Relaxed crystal structures

Ca2Ni2O5 (C2), relaxed in r2SCAN+U:
{"group": "C2", "cell": {"a": 9.742, "b": 5.102, "c": 5.039, "beta": 92.6}, "sites": [["Ca", "4c", 0.1836, 0, 0.2193], ["Ni", "4c", 0.0014, 0.5318, 0.7566], ["O", "2a", 0, 0.8378, 0], ["O", "4c", 0.1286, 0.6226, 0.5061], ["O", "4c", 0.1302, 0.3981, 0.0145]]}

SrLaNi2O6 (R32), relaxed in r2SCAN+U:
{"group": "R32", "cell": {"a": 5.444, "c": 13.067}, "sites": [["La", "3a", 0, 0, 0], ["Sr", "3b", 0, 0, 0.5], ["Ni", "6c", 0, 0, 0.2503], ["O", "9d", 0.5456, 0, 0], ["O", "9e", 0.4644, 0, 0.5]]}
